Relaxed structures from a DFT study of gaseous WOBr; name: bromooxotungsten

They can include metastable forms and fragments. An ion may have rearranged or come apart. Learned potentials proposed many of the starting structures.

The neutral form of WOBr (1 Br, 1 O and 1 W atoms, quartet), relaxed in ωB97X-D3(BJ):
3
pbc="F F F"
W 0.185 0.349 0.358
O 1.719 -0.335 0.49
Br -1.904 -0.014 -0.848

The cation of WOBr (1 Br, 1 O and 1 W atoms, charge +1, triplet), relaxed in ωB97X-D3(BJ):
3
pbc="F F F"
W 0.068 0.585 0.506
O 1.459 -0.284 0.427
Br -1.526 -0.3 -0.933

The anion of WOBr (1 Br, 1 O and 1 W atoms, charge -1, triplet), relaxed in ωB97X-D3(BJ):
3
pbc="F F F"
W -0.064 -0.38 0.046
O 1.204 -1.517 0.244
Br -1.14 1.896 -0.29
